Relaxed structures from a DFT study of Al at the Σ9 (111)/(-1-15)[1-10] asymmetric tilt grain boundary in fcc Cu

They can include metastable forms and reference structures, such as a clean host or a free molecule. Learned potentials proposed many of the starting structures, and made any amorphous part.

A periodic cell (AlCu215), relaxed in r2SCAN with the first 36 atoms held:
216
Lattice="7.5851 0 0 0 13.1378 0 0 6.1468 25.0538" pbc="T T T"
Cu 1.896 10.55 0.314
Cu 4.425 10.55 0.314
Cu 6.953 10.55 0.314
Cu 0.632 3.901 0.611
Cu 3.16 3.901 0.611
Cu 5.689 3.901 0.611
Cu 0.632 8.397 0.719
Cu 3.16 8.397 0.719
Cu 5.689 8.397 0.719
Cu 0.632 12.744 0.746
Cu 3.16 12.744 0.746
Cu 5.689 12.744 0.746
Cu 1.896 1.789 0.836
Cu 4.425 1.789 0.836
Cu 6.953 1.789 0.836
Cu 1.896 6.117 0.781
Cu 4.425 6.117 0.781
Cu 6.953 6.117 0.781
Cu 0.632 15.671 23.063
Cu 3.16 15.671 23.063
Cu 5.689 15.671 23.063
Cu 1.896 9.427 23.231
Cu 4.425 9.427 23.231
Cu 6.953 9.427 23.231
Cu 0.632 18.055 23.549
Cu 3.16 18.055 23.549
Cu 5.689 18.055 23.549
Cu 0.632 11.553 23.761
Cu 3.16 11.553 23.761
Cu 5.689 11.553 23.761
Cu 0.632 7.413 23.896
Cu 3.16 7.413 23.896
Cu 5.689 7.413 23.896
Cu 1.896 13.727 23.872
Cu 4.425 13.727 23.872
Cu 6.953 13.727 23.872
Cu 0.635 9.896 2.624
Cu 3.164 9.896 2.624
Cu 5.692 9.896 2.624
Cu 1.899 12.026 2.744
Cu 4.428 12.026 2.743
Cu 6.956 12.026 2.744
Cu 0.635 1.076 2.837
Cu 3.164 1.076 2.837
Cu 5.692 1.076 2.837
Cu 1.901 3.288 2.791
Cu 4.43 3.288 2.791
Cu 6.958 3.288 2.791
Cu 0.636 5.439 2.805
Cu 3.164 5.439 2.804
Cu 5.692 5.438 2.805
Cu 1.9 7.662 2.76
Cu 4.428 7.662 2.76
Cu 6.957 7.662 2.761
Cu 1.904 9.145 4.746
Cu 4.433 9.145 4.745
Cu 6.961 9.145 4.746
Cu 0.64 6.932 4.816
Cu 3.169 6.932 4.816
Cu 5.697 6.932 4.815
Cu 0.639 11.311 4.787
Cu 3.168 11.311 4.786
Cu 5.696 11.311 4.786
Cu 0.641 2.554 4.869
Cu 3.17 2.553 4.869
Cu 5.698 2.554 4.869
Cu 1.904 4.731 4.88
Cu 4.433 4.731 4.88
Cu 6.961 4.731 4.88
Cu 1.904 13.496 4.85
Cu 4.433 13.495 4.85
Cu 6.961 13.496 4.85
Cu 0.641 8.407 6.829
Cu 3.169 8.407 6.829
Cu 5.698 8.407 6.827
Cu 1.905 10.582 6.849
Cu 4.433 10.582 6.848
Cu 6.961 10.582 6.848
Cu 1.906 1.824 6.933
Cu 4.435 1.824 6.932
Cu 6.963 1.824 6.932
Cu 1.904 6.207 6.89
Cu 4.433 6.207 6.889
Cu 6.961 6.207 6.89
Cu 0.642 12.776 6.873
Cu 3.17 12.776 6.872
Cu 5.699 12.776 6.872
Cu 0.641 3.992 6.962
Cu 3.169 3.992 6.962
Cu 5.698 3.992 6.963
Cu 0.644 5.475 8.943
Cu 3.173 5.475 8.943
Cu 5.701 5.476 8.944
Cu 1.909 7.7 8.902
Cu 4.438 7.699 8.901
Cu 6.966 7.699 8.901
Cu 0.645 9.849 8.926
Cu 3.174 9.849 8.925
Cu 5.702 9.848 8.924
Cu 1.911 12.059 8.888
Cu 4.439 12.058 8.886
Cu 6.969 12.058 8.887
Cu 0.647 14.247 8.977
Cu 3.175 14.246 8.977
Cu 5.704 14.246 8.976
Cu 1.91 3.24 9.085
Cu 4.438 3.24 9.084
Cu 6.967 3.24 9.084
Cu 0.648 7.017 10.923
Cu 3.179 7.017 10.924
Cu 5.706 7.017 10.926
Cu 0.654 11.344 10.893
Cu 3.18 11.345 10.892
Cu 5.709 11.344 10.888
Cu 1.911 4.741 10.983
Cu 4.44 4.74 10.982
Cu 6.966 4.74 10.982
Cu 1.914 13.531 10.978
Cu 4.443 13.531 10.975
Cu 6.97 13.531 10.975
Cu 1.918 9.231 11.099
Cu 4.447 9.232 11.102
Cu 6.974 9.232 11.101
Cu 0.648 15.731 11.402
Cu 3.176 15.73 11.402
Cu 5.705 15.73 11.399
Cu 0.639 5.546 12.882
Cu 3.173 5.546 12.883
Cu 5.699 5.546 12.887
Cu 1.914 11.878 12.889
Cu 4.444 11.875 12.881
Cu 6.968 11.876 12.881
Cu 1.907 7.71 12.992
Cu 4.437 7.717 13.001
Cu 6.962 7.717 13
Cu 1.917 14.384 13.223
Cu 4.447 14.381 13.219
Cu 6.972 14.383 13.219
Cu 0.644 9.839 13.502
Cu 3.178 9.839 13.501
Cu 5.703 9.849 13.516
Cu 1.906 3.621 13.727
Cu 4.434 3.618 13.727
Cu 6.963 3.62 13.73
Cu 0.638 12.782 14.727
Cu 3.188 12.782 14.728
Cu 5.705 12.772 14.725
Cu 1.903 6.09 14.859
Cu 4.431 6.109 14.864
Cu 6.961 6.108 14.864
Cu 1.914 8.48 15.296
Cu 4.447 8.513 15.306
Cu 6.968 8.511 15.306
Cu 5.704 15.148 15.275
Cu 0.647 15.154 15.276
Cu 3.176 15.154 15.276
Al 1.907 10.885 15.699
Cu 4.447 10.907 15.746
Cu 6.953 10.905 15.743
Cu 0.637 4.339 15.96
Cu 3.169 4.339 15.96
Cu 5.695 4.34 15.954
Cu 1.911 13.448 16.725
Cu 4.444 13.446 16.729
Cu 6.962 13.444 16.728
Cu 0.644 6.877 16.824
Cu 3.171 6.878 16.823
Cu 5.7 6.886 16.824
Cu 0.643 9.276 17.344
Cu 3.175 9.277 17.343
Cu 5.702 9.284 17.348
Cu 1.907 15.835 17.371
Cu 4.436 15.835 17.371
Cu 6.962 15.835 17.37
Cu 0.636 11.654 17.895
Cu 3.174 11.656 17.895
Cu 5.698 11.654 17.898
Cu 1.903 5.118 18.02
Cu 4.432 5.121 18.018
Cu 6.959 5.121 18.019
Cu 0.644 14.162 18.772
Cu 3.171 14.163 18.773
Cu 5.7 14.162 18.775
Cu 1.907 7.619 18.872
Cu 4.434 7.62 18.873
Cu 6.963 7.621 18.874
Cu 1.902 9.99 19.422
Cu 4.43 9.992 19.42
Cu 6.96 9.992 19.419
Cu 0.639 16.585 19.419
Cu 3.168 16.585 19.419
Cu 5.696 16.586 19.419
Cu 1.903 12.388 19.939
Cu 4.431 12.389 19.944
Cu 6.958 12.389 19.943
Cu 0.636 5.846 20.06
Cu 3.165 5.845 20.059
Cu 5.692 5.845 20.06
Cu 1.905 14.95 20.838
Cu 4.432 14.949 20.838
Cu 6.962 14.949 20.838
Cu 0.638 8.38 21.015
Cu 3.166 8.379 21.014
Cu 5.694 8.38 21.012
Cu 0.63 10.766 21.454
Cu 3.158 10.766 21.454
Cu 5.687 10.765 21.453
Cu 1.898 17.281 21.506
Cu 4.426 17.281 21.507
Cu 6.954 17.281 21.506
Cu 0.639 13.165 21.896
Cu 3.166 13.165 21.897
Cu 5.695 13.166 21.898
Cu 1.897 6.532 22.048
Cu 4.426 6.532 22.048
Cu 6.954 6.532 22.048

A periodic cell (AlCu215), relaxed in r2SCAN with the first 36 atoms held:
216
Lattice="7.5851 0 0 0 13.1378 0 0 6.1468 25.0538" pbc="T T T"
Cu 1.896 10.55 0.314
Cu 4.425 10.55 0.314
Cu 6.953 10.55 0.314
Cu 0.632 3.901 0.611
Cu 3.16 3.901 0.611
Cu 5.689 3.901 0.611
Cu 0.632 8.397 0.719
Cu 3.16 8.397 0.719
Cu 5.689 8.397 0.719
Cu 0.632 12.744 0.746
Cu 3.16 12.744 0.746
Cu 5.689 12.744 0.746
Cu 1.896 1.789 0.836
Cu 4.425 1.789 0.836
Cu 6.953 1.789 0.836
Cu 1.896 6.117 0.781
Cu 4.425 6.117 0.781
Cu 6.953 6.117 0.781
Cu 0.632 15.671 23.063
Cu 3.16 15.671 23.063
Cu 5.689 15.671 23.063
Cu 1.896 9.427 23.231
Cu 4.425 9.427 23.231
Cu 6.953 9.427 23.231
Cu 0.632 18.055 23.549
Cu 3.16 18.055 23.549
Cu 5.689 18.055 23.549
Cu 0.632 11.553 23.761
Cu 3.16 11.553 23.761
Cu 5.689 11.553 23.761
Cu 0.632 7.413 23.896
Cu 3.16 7.413 23.896
Cu 5.689 7.413 23.896
Cu 1.896 13.727 23.872
Cu 4.425 13.727 23.872
Cu 6.953 13.727 23.872
Cu 0.637 9.895 2.625
Cu 3.165 9.895 2.625
Cu 5.694 9.895 2.626
Cu 1.9 12.026 2.742
Cu 4.429 12.027 2.743
Cu 6.957 12.027 2.743
Cu 0.636 1.079 2.835
Cu 3.165 1.079 2.835
Cu 5.693 1.08 2.837
Cu 1.903 3.291 2.788
Cu 4.431 3.291 2.79
Cu 6.96 3.291 2.79
Cu 0.637 5.44 2.807
Cu 3.165 5.44 2.807
Cu 5.694 5.44 2.805
Cu 1.901 7.662 2.761
Cu 4.429 7.662 2.762
Cu 6.957 7.662 2.762
Cu 1.907 9.143 4.749
Cu 4.436 9.144 4.75
Cu 6.965 9.144 4.75
Cu 0.643 6.933 4.819
Cu 3.171 6.933 4.819
Cu 5.7 6.934 4.82
Cu 0.642 11.309 4.783
Cu 3.171 11.309 4.783
Cu 5.699 11.312 4.786
Cu 1.907 13.498 4.844
Cu 4.436 13.501 4.846
Cu 6.964 13.5 4.846
Cu 0.645 2.559 4.868
Cu 3.172 2.559 4.867
Cu 5.701 2.561 4.868
Cu 1.908 4.734 4.882
Cu 4.437 4.736 4.881
Cu 6.963 4.736 4.881
Cu 0.644 8.407 6.837
Cu 3.173 8.407 6.837
Cu 5.701 8.408 6.836
Cu 1.909 10.578 6.847
Cu 4.437 10.58 6.848
Cu 6.965 10.58 6.848
Cu 1.912 1.823 6.926
Cu 4.444 1.83 6.926
Cu 6.964 1.829 6.927
Cu 1.908 6.214 6.896
Cu 4.437 6.214 6.896
Cu 6.963 6.214 6.897
Cu 0.645 12.773 6.859
Cu 3.176 12.773 6.859
Cu 5.703 12.779 6.865
Cu 0.641 4.001 6.966
Cu 3.179 4.001 6.966
Cu 5.703 4.003 6.969
Cu 1.912 7.707 8.919
Cu 4.442 7.707 8.917
Cu 6.969 7.707 8.917
Cu 3.177 9.85 8.934
Cu 5.705 9.849 8.933
Cu 0.648 9.85 8.934
Cu 1.915 12.059 8.869
Cu 4.445 12.057 8.873
Cu 6.97 12.058 8.873
Cu 0.642 5.493 8.958
Cu 3.18 5.494 8.957
Cu 5.704 5.488 8.953
Cu 0.642 14.234 8.964
Cu 3.188 14.234 8.964
Cu 5.707 14.243 8.973
Al 1.914 3.236 9.133
Cu 4.455 3.242 9.098
Cu 6.959 3.242 9.099
Cu 0.65 7.046 10.949
Cu 3.18 7.045 10.949
Cu 5.708 7.038 10.945
Cu 0.654 11.373 10.869
Cu 3.182 11.373 10.869
Cu 5.711 11.368 10.872
Cu 1.911 4.781 11.016
Cu 4.442 4.757 10.998
Cu 6.965 4.756 10.999
Cu 4.445 13.549 10.975
Cu 6.972 13.55 10.976
Cu 1.916 13.558 10.971
Cu 1.921 9.266 11.133
Cu 4.449 9.261 11.129
Cu 6.978 9.261 11.128
Cu 5.707 15.737 11.428
Cu 0.646 15.75 11.454
Cu 3.183 15.75 11.453
Cu 0.635 5.564 12.911
Cu 3.175 5.564 12.911
Cu 5.698 5.561 12.905
Cu 1.915 11.866 12.863
Cu 4.443 11.864 12.865
Cu 6.971 11.864 12.865
Cu 1.905 7.738 13.024
Cu 4.435 7.74 13.024
Cu 6.959 7.74 13.024
Cu 1.92 14.357 13.236
Cu 4.449 14.358 13.234
Cu 6.975 14.358 13.234
Cu 0.648 9.865 13.576
Cu 3.176 9.866 13.576
Cu 5.705 9.867 13.579
Cu 1.906 3.612 13.716
Cu 4.435 3.61 13.719
Cu 6.962 3.61 13.719
Cu 0.65 12.735 14.725
Cu 3.179 12.735 14.725
Cu 5.707 12.735 14.726
Cu 1.903 6.112 14.883
Cu 4.434 6.112 14.886
Cu 6.957 6.112 14.885
Cu 1.915 8.509 15.335
Cu 4.443 8.508 15.335
Cu 6.972 8.508 15.335
Cu 0.647 15.132 15.273
Cu 3.177 15.131 15.274
Cu 5.705 15.131 15.274
Cu 1.909 10.896 15.776
Cu 4.437 10.896 15.776
Cu 6.966 10.896 15.776
Cu 0.637 4.327 15.944
Cu 3.166 4.327 15.944
Cu 5.694 4.326 15.946
Cu 1.91 13.431 16.717
Cu 4.438 13.431 16.717
Cu 6.967 13.431 16.717
Cu 0.642 6.883 16.842
Cu 3.17 6.883 16.842
Cu 5.699 6.884 16.844
Cu 0.644 9.281 17.366
Cu 3.173 9.281 17.366
Cu 5.701 9.281 17.365
Cu 1.905 15.828 17.362
Cu 4.433 15.827 17.363
Cu 6.962 15.827 17.363
Cu 0.64 11.656 17.904
Cu 3.168 11.656 17.905
Cu 5.696 11.656 17.905
Cu 1.901 5.112 18.011
Cu 4.429 5.112 18.011
Cu 6.958 5.112 18.011
Cu 0.642 14.159 18.763
Cu 3.17 14.159 18.764
Cu 5.698 14.159 18.764
Cu 1.905 7.62 18.887
Cu 4.433 7.62 18.888
Cu 6.962 7.62 18.888
Cu 1.901 9.995 19.429
Cu 4.43 9.995 19.429
Cu 6.958 9.995 19.429
Cu 0.638 16.581 19.413
Cu 3.166 16.581 19.413
Cu 5.694 16.581 19.413
Cu 1.901 12.394 19.946
Cu 4.429 12.394 19.946
Cu 6.958 12.393 19.946
Cu 0.635 5.837 20.056
Cu 3.163 5.837 20.056
Cu 5.691 5.838 20.056
Cu 1.903 14.946 20.831
Cu 4.431 14.947 20.831
Cu 6.96 14.947 20.83
Cu 0.637 8.381 21.023
Cu 3.165 8.382 21.023
Cu 5.694 8.382 21.023
Cu 0.63 10.77 21.457
Cu 3.159 10.77 21.457
Cu 5.687 10.77 21.457
Cu 1.897 17.277 21.505
Cu 4.425 17.277 21.505
Cu 6.954 17.277 21.505
Cu 0.637 13.168 21.9
Cu 3.166 13.169 21.9
Cu 5.694 13.169 21.899
Cu 1.897 6.528 22.046
Cu 4.425 6.528 22.046
Cu 6.953 6.528 22.046

A periodic cell (AlCu215), relaxed in r2SCAN with the first 36 atoms held:
216
Lattice="7.5851 0 0 0 13.1378 0 0 6.1468 25.0538" pbc="T T T"
Cu 1.896 10.55 0.314
Cu 4.425 10.55 0.314
Cu 6.953 10.55 0.314
Cu 0.632 3.901 0.611
Cu 3.16 3.901 0.611
Cu 5.689 3.901 0.611
Cu 0.632 8.397 0.719
Cu 3.16 8.397 0.719
Cu 5.689 8.397 0.719
Cu 0.632 12.744 0.746
Cu 3.16 12.744 0.746
Cu 5.689 12.744 0.746
Cu 1.896 1.789 0.836
Cu 4.425 1.789 0.836
Cu 6.953 1.789 0.836
Cu 1.896 6.117 0.781
Cu 4.425 6.117 0.781
Cu 6.953 6.117 0.781
Cu 0.632 15.671 23.063
Cu 3.16 15.671 23.063
Cu 5.689 15.671 23.063
Cu 1.896 9.427 23.231
Cu 4.425 9.427 23.231
Cu 6.953 9.427 23.231
Cu 0.632 18.055 23.549
Cu 3.16 18.055 23.549
Cu 5.689 18.055 23.549
Cu 0.632 11.553 23.761
Cu 3.16 11.553 23.761
Cu 5.689 11.553 23.761
Cu 0.632 7.413 23.896
Cu 3.16 7.413 23.896
Cu 5.689 7.413 23.896
Cu 1.896 13.727 23.872
Cu 4.425 13.727 23.872
Cu 6.953 13.727 23.872
Cu 0.636 9.899 2.623
Cu 3.164 9.899 2.623
Cu 5.693 9.899 2.623
Cu 1.899 12.03 2.742
Cu 4.428 12.03 2.742
Cu 6.956 12.03 2.742
Cu 0.636 1.082 2.834
Cu 3.164 1.083 2.835
Cu 5.692 1.083 2.834
Cu 1.902 3.295 2.788
Cu 4.43 3.295 2.789
Cu 6.958 3.295 2.788
Cu 0.636 5.444 2.807
Cu 3.165 5.444 2.806
Cu 5.692 5.444 2.806
Cu 1.9 7.666 2.761
Cu 4.429 7.666 2.761
Cu 6.957 7.666 2.761
Cu 1.905 9.151 4.746
Cu 4.434 9.151 4.746
Cu 6.962 9.151 4.746
Cu 0.641 6.94 4.816
Cu 3.17 6.94 4.817
Cu 5.698 6.94 4.817
Cu 0.64 11.317 4.784
Cu 3.169 11.317 4.783
Cu 5.697 11.317 4.784
Cu 1.905 13.505 4.842
Cu 4.434 13.506 4.843
Cu 6.962 13.505 4.842
Cu 0.642 2.564 4.865
Cu 3.171 2.564 4.867
Cu 5.699 2.565 4.866
Cu 1.905 4.74 4.88
Cu 4.433 4.74 4.883
Cu 6.962 4.74 4.881
Cu 0.642 8.416 6.832
Cu 3.171 8.417 6.831
Cu 5.699 8.417 6.831
Cu 1.906 10.59 6.846
Cu 4.435 10.591 6.846
Cu 6.963 10.59 6.846
Cu 1.908 1.837 6.925
Cu 4.437 1.838 6.926
Cu 6.965 1.836 6.924
Cu 1.906 6.219 6.89
Cu 4.434 6.221 6.892
Cu 6.962 6.219 6.89
Cu 0.644 12.788 6.859
Cu 3.172 12.789 6.859
Cu 5.7 12.789 6.859
Cu 0.642 4.004 6.962
Cu 3.171 4.006 6.966
Cu 5.699 4.006 6.966
Cu 0.646 5.493 8.94
Cu 3.177 5.497 8.944
Cu 5.7 5.497 8.944
Cu 1.914 7.714 8.906
Cu 4.44 7.716 8.911
Cu 6.965 7.714 8.907
Cu 0.647 9.858 8.929
Cu 3.176 9.86 8.929
Cu 5.703 9.86 8.93
Cu 1.913 12.078 8.866
Cu 4.441 12.078 8.867
Cu 6.969 12.077 8.866
Cu 0.649 14.261 8.965
Cu 3.178 14.263 8.967
Cu 5.705 14.262 8.967
Cu 1.91 3.251 9.082
Cu 4.44 3.256 9.091
Cu 6.969 3.25 9.081
Cu 3.179 7.049 10.941
Cu 5.704 7.048 10.942
Cu 0.649 7.056 10.929
Cu 0.653 11.382 10.858
Cu 3.181 11.379 10.859
Cu 5.709 11.379 10.859
Cu 1.924 4.758 10.966
Cu 4.44 4.76 10.983
Cu 6.956 4.756 10.966
Cu 1.914 13.562 10.966
Cu 4.444 13.556 10.967
Cu 6.974 13.561 10.965
Cu 1.918 9.272 11.127
Cu 4.447 9.269 11.133
Cu 6.975 9.273 11.13
Cu 3.18 15.744 11.419
Cu 5.702 15.743 11.418
Cu 0.649 15.759 11.441
Al 0.643 5.549 12.883
Cu 3.179 5.558 12.895
Cu 5.693 5.558 12.895
Cu 1.915 11.865 12.851
Cu 4.442 11.867 12.852
Cu 6.97 11.865 12.851
Cu 4.434 7.746 13.028
Cu 1.91 7.756 13.025
Cu 6.959 7.755 13.027
Cu 1.919 14.353 13.229
Cu 4.446 14.36 13.229
Cu 6.973 14.352 13.229
Cu 0.647 9.88 13.597
Cu 3.178 9.878 13.595
Cu 5.703 9.877 13.593
Cu 1.921 3.596 13.73
Cu 4.435 3.607 13.727
Cu 6.95 3.596 13.729
Cu 0.649 12.721 14.718
Cu 3.178 12.724 14.719
Cu 5.706 12.725 14.719
Cu 1.916 6.11 14.888
Cu 4.435 6.105 14.882
Cu 6.954 6.108 14.889
Cu 1.917 8.506 15.343
Cu 4.444 8.501 15.339
Cu 6.97 8.505 15.343
Cu 0.648 15.117 15.273
Cu 3.178 15.118 15.277
Cu 5.703 15.119 15.278
Cu 1.909 10.893 15.787
Cu 4.437 10.892 15.786
Cu 6.965 10.892 15.788
Cu 0.641 4.318 15.944
Cu 3.174 4.319 15.954
Cu 5.693 4.318 15.955
Cu 1.91 13.419 16.715
Cu 4.438 13.419 16.717
Cu 6.967 13.42 16.715
Cu 0.645 6.879 16.848
Cu 3.176 6.878 16.851
Cu 5.698 6.877 16.85
Cu 0.644 9.276 17.373
Cu 3.174 9.276 17.372
Cu 5.7 9.274 17.372
Cu 1.906 15.818 17.362
Cu 4.434 15.817 17.368
Cu 6.964 15.819 17.363
Cu 5.697 11.65 17.912
Cu 0.64 11.651 17.913
Cu 3.168 11.651 17.912
Cu 1.903 5.106 18.011
Cu 4.432 5.105 18.017
Cu 6.961 5.106 18.011
Cu 0.642 14.153 18.764
Cu 3.169 14.152 18.764
Cu 5.699 14.152 18.764
Cu 1.907 7.616 18.892
Cu 4.435 7.617 18.898
Cu 6.963 7.616 18.892
Cu 1.902 9.99 19.434
Cu 4.43 9.99 19.434
Cu 6.958 9.99 19.434
Cu 0.639 16.576 19.413
Cu 3.166 16.576 19.413
Cu 5.696 16.576 19.413
Cu 4.429 12.391 19.949
Cu 6.958 12.39 19.95
Cu 1.901 12.391 19.95
Cu 0.636 5.832 20.056
Cu 3.163 5.832 20.057
Cu 5.694 5.832 20.057
Cu 1.903 14.944 20.831
Cu 4.432 14.944 20.83
Cu 6.96 14.944 20.831
Cu 0.638 8.379 21.027
Cu 3.165 8.38 21.03
Cu 5.695 8.38 21.03
Cu 0.629 10.768 21.459
Cu 3.158 10.769 21.459
Cu 5.686 10.769 21.459
Cu 1.897 17.274 21.505
Cu 4.426 17.274 21.505
Cu 6.955 17.274 21.505
Cu 0.637 13.168 21.901
Cu 3.166 13.168 21.901
Cu 5.694 13.168 21.901
Cu 1.897 6.524 22.046
Cu 4.425 6.525 22.046
Cu 6.954 6.525 22.046

A slab (AlCu215), relaxed in r2SCAN with the first 36 atoms held:
216
Lattice="7.5851 0 0 0 13.1378 0 0 0 36.36" pbc="T T F"
Cu 0.634 2.524 16.839
Cu 3.162 2.524 16.839
Cu 5.69 2.524 16.839
Cu 1.898 9.424 17.022
Cu 4.426 9.424 17.022
Cu 6.955 9.424 17.022
Cu 0.634 4.901 17.358
Cu 3.162 4.901 17.358
Cu 5.69 4.901 17.358
Cu 0.634 11.555 17.568
Cu 3.162 11.555 17.568
Cu 5.69 11.555 17.568
Cu 1.898 0.599 17.704
Cu 4.426 0.599 17.704
Cu 6.955 0.599 17.704
Cu 0.634 7.413 17.713
Cu 3.162 7.413 17.713
Cu 5.69 7.413 17.713
Cu 1.898 3.541 19.184
Cu 4.426 3.541 19.184
Cu 6.955 3.541 19.184
Cu 0.634 10.026 19.457
Cu 3.162 10.026 19.457
Cu 5.69 10.026 19.457
Cu 0.634 1.389 19.61
Cu 3.162 1.389 19.61
Cu 5.69 1.389 19.61
Cu 0.634 5.734 19.612
Cu 3.162 5.734 19.612
Cu 5.69 5.734 19.612
Cu 1.898 12.249 19.642
Cu 4.426 12.249 19.642
Cu 6.955 12.249 19.642
Cu 1.898 7.91 19.709
Cu 4.426 7.91 19.709
Cu 6.955 7.91 19.709
Cu 0.648 5.747 6.515
Cu 3.181 5.746 6.515
Cu 5.706 5.748 6.522
Cu 1.918 11.878 6.495
Cu 4.446 11.905 6.494
Cu 6.975 11.906 6.494
Cu 4.438 7.948 6.804
Cu 6.965 7.948 6.805
Cu 1.909 7.956 6.801
Cu 1.919 1.204 7.035
Cu 4.446 1.259 7.042
Cu 6.977 1.26 7.042
Al 1.914 3.729 7.495
Cu 4.454 3.776 7.598
Cu 6.96 3.778 7.597
Cu 0.649 10.057 7.581
Cu 3.186 10.058 7.583
Cu 5.711 10.063 7.58
Cu 0.65 12.69 8.399
Cu 3.184 12.69 8.399
Cu 5.709 12.71 8.394
Cu 1.914 6.182 8.54
Cu 4.445 6.17 8.54
Cu 6.968 6.17 8.54
Cu 0.646 2.043 9.014
Cu 3.183 2.042 9.013
Cu 5.708 2.052 9.019
Cu 1.918 8.562 9.158
Cu 4.448 8.557 9.158
Cu 6.974 8.557 9.157
Cu 1.913 10.96 9.697
Cu 4.445 10.963 9.695
Cu 6.967 10.964 9.696
Cu 0.652 4.42 9.769
Cu 3.172 4.421 9.77
Cu 5.705 4.419 9.773
Cu 1.912 0.302 10.426
Cu 4.442 0.303 10.43
Cu 6.969 0.303 10.431
Cu 0.648 6.886 10.574
Cu 3.179 6.886 10.574
Cu 5.706 6.884 10.575
Cu 1.91 2.713 11.111
Cu 4.438 2.715 11.116
Cu 6.966 2.715 11.117
Cu 0.647 9.296 11.188
Cu 3.177 9.295 11.188
Cu 5.705 9.294 11.188
Cu 4.435 5.147 11.833
Cu 6.965 5.147 11.833
Cu 1.907 5.15 11.838
Cu 0.643 11.705 11.756
Cu 3.17 11.705 11.757
Cu 5.699 11.704 11.758
Cu 0.643 1.032 12.507
Cu 3.169 1.031 12.507
Cu 5.699 1.033 12.508
Cu 1.908 7.62 12.658
Cu 4.437 7.621 12.66
Cu 6.965 7.62 12.66
Cu 0.642 3.453 13.182
Cu 3.168 3.452 13.181
Cu 5.698 3.453 13.186
Cu 1.905 10.011 13.236
Cu 4.433 10.013 13.236
Cu 6.961 10.011 13.236
Cu 1.903 12.434 13.776
Cu 4.431 12.435 13.776
Cu 6.96 12.434 13.776
Cu 0.639 5.856 13.875
Cu 3.169 5.856 13.875
Cu 5.697 5.856 13.874
Cu 1.904 1.812 14.594
Cu 4.432 1.812 14.593
Cu 6.962 1.812 14.593
Cu 0.64 8.385 14.81
Cu 3.169 8.385 14.81
Cu 5.697 8.385 14.81
Cu 1.901 4.141 15.293
Cu 4.429 4.14 15.294
Cu 6.958 4.14 15.294
Cu 0.632 10.787 15.259
Cu 3.161 10.787 15.26
Cu 5.689 10.786 15.259
Cu 0.638 0.06 15.727
Cu 3.166 0.06 15.727
Cu 5.695 0.06 15.727
Cu 1.901 6.534 15.863
Cu 4.429 6.534 15.863
Cu 6.957 6.534 15.863
Cu 0.639 2.892 21.51
Cu 3.168 2.892 21.51
Cu 5.696 2.892 21.511
Cu 1.903 0.659 21.645
Cu 4.432 0.659 21.645
Cu 6.96 0.659 21.645
Cu 1.903 5.022 21.62
Cu 4.432 5.022 21.62
Cu 6.96 5.022 21.62
Cu 1.904 9.426 21.642
Cu 4.432 9.426 21.642
Cu 6.961 9.426 21.642
Cu 0.639 7.206 21.715
Cu 3.167 7.206 21.715
Cu 5.696 7.206 21.715
Cu 0.639 11.579 21.662
Cu 3.167 11.579 21.662
Cu 5.696 11.579 21.662
Cu 1.913 2.145 23.636
Cu 4.441 2.145 23.637
Cu 6.969 2.145 23.636
Cu 0.647 4.311 23.67
Cu 3.175 4.311 23.67
Cu 5.704 4.311 23.67
Cu 1.911 6.489 23.738
Cu 4.439 6.49 23.738
Cu 6.967 6.489 23.738
Cu 0.648 8.695 23.722
Cu 3.176 8.695 23.722
Cu 5.705 8.694 23.721
Cu 1.911 10.88 23.721
Cu 4.44 10.88 23.721
Cu 6.968 10.88 23.721
Cu 0.647 13.074 23.697
Cu 3.176 13.074 23.698
Cu 5.704 13.074 23.698
Cu 0.647 1.408 25.726
Cu 3.176 1.408 25.726
Cu 5.704 1.408 25.726
Cu 1.911 3.589 25.737
Cu 4.44 3.589 25.738
Cu 6.968 3.589 25.738
Cu 0.647 5.768 25.781
Cu 3.176 5.768 25.781
Cu 5.704 5.768 25.781
Cu 1.912 7.963 25.785
Cu 4.44 7.963 25.785
Cu 6.968 7.963 25.785
Cu 0.647 10.155 25.782
Cu 3.175 10.155 25.782
Cu 5.704 10.155 25.782
Cu 1.911 12.35 25.767
Cu 4.439 12.35 25.767
Cu 6.968 12.35 25.767
Cu 1.921 0.683 27.8
Cu 4.449 0.683 27.8
Cu 6.978 0.683 27.8
Cu 0.656 2.867 27.798
Cu 3.184 2.867 27.798
Cu 5.713 2.867 27.798
Cu 1.92 5.049 27.827
Cu 4.449 5.049 27.828
Cu 6.977 5.049 27.827
Cu 0.657 7.24 27.84
Cu 3.185 7.24 27.84
Cu 5.713 7.24 27.84
Cu 1.92 9.432 27.839
Cu 4.448 9.432 27.839
Cu 6.977 9.432 27.839
Cu 0.656 11.625 27.826
Cu 3.185 11.625 27.826
Cu 5.713 11.625 27.826
Cu 1.925 2.14 29.845
Cu 4.453 2.14 29.845
Cu 6.982 2.14 29.845
Cu 3.189 13.093 29.85
Cu 5.718 13.093 29.85
Cu 0.66 4.322 29.862
Cu 3.188 4.322 29.863
Cu 5.717 4.322 29.862
Cu 1.925 6.512 29.879
Cu 4.453 6.512 29.879
Cu 6.982 6.512 29.879
Cu 0.66 8.705 29.881
Cu 3.188 8.705 29.881
Cu 5.717 8.705 29.881
Cu 1.925 10.9 29.871
Cu 4.453 10.9 29.871
Cu 6.981 10.9 29.871
Cu 0.661 13.093 29.85
